HgInGa4Te8 (P-42m)

HgInGa4Te8 was derived from CuInGa4Se8 (P-42m; itself a constructed crystal) by replacing Cu by Hg, then replacing Se by Te.

VASP relaxed the cell in r2SCAN, with PBE PAW potentials (Ga_d, In_d, Te, Hg), a 450 eV cutoff, Gaussian smearing of 0.1 eV. That geometry also served for the hybrid HSE06 (VASP). A copy was also relaxed with PBEsol (VASP) and the machine-learned potential PET-MAD-S 1.6.

Computing times, on virtual CPUs of a shared Intel Xeon server
Method | k-points | One run
r2SCAN (VASP) | 5×5×3 | not given
r2SCAN (GPAW) | 5×5×3 | 7.5 min on 8 CPUs
PBEsol (VASP) | 5×5×3 | not given
LAK (VASP) | 5×5×3 | not given
HSE06 (VASP) | 6×6×4 | not given
PET-MAD-S 1.6 | n/a | under 1 s on 1 CPU
One run is the wall time to compute the 14-atom cell from scratch, at fixed geometry with those k-points, plus any analysis of its bands, orbitals and charges, which differs between methods. HSE06 (VASP) takes its exact exchange from every second k-point along each axis.

HSE06 tends to make a metal's bands too wide and its moments too large, so a GGA is often nearer to measurement. The density of states is a broadened average over interpolated bands, and can be 20% or more from the value at the Fermi level itself.

data_HgInGa4Te8
_symmetry_space_group_name_H-M 'P-42m'
_symmetry_Int_Tables_number 111
_cell_length_a 6.122
_cell_length_b 6.122
_cell_length_c 12.334
_cell_angle_alpha 90
_cell_angle_beta 90
_cell_angle_gamma 90
loop_
_atom_site_label
_atom_site_fract_x
_atom_site_fract_y
_atom_site_fract_z
Hg1 0 0 0
Ga1 0 0.5 0.2484
Te1 0.2219 0.2219 0.379
Te2 0.2762 0.7238 0.1238
In1 0.5 0.5 0.5

At 0 K, PET-MAD-S 1.6 finds no imaginary vibration in a supercell of 56 atoms.

Formation energy (eV/atom): r2SCAN gives −0.339, PBEsol gives −0.228, PET-MAD-S 1.6 gives −0.399
Volume per atom (Å³): r2SCAN gives 33.02, PBEsol gives 31.38, PET-MAD-S 1.6 gives 32.91
Bulk modulus (GPa): PET-MAD-S 1.6 gives 29
Density of states within 0.4 eV of E_F (states/eV per atom): r2SCAN gives 0.35, HSE06 gives 0.29, PBEsol gives 0.35

It has no band gap in r2SCAN, and the states at the Fermi level are mainly Te p and Ga s. It has none in HSE06 either.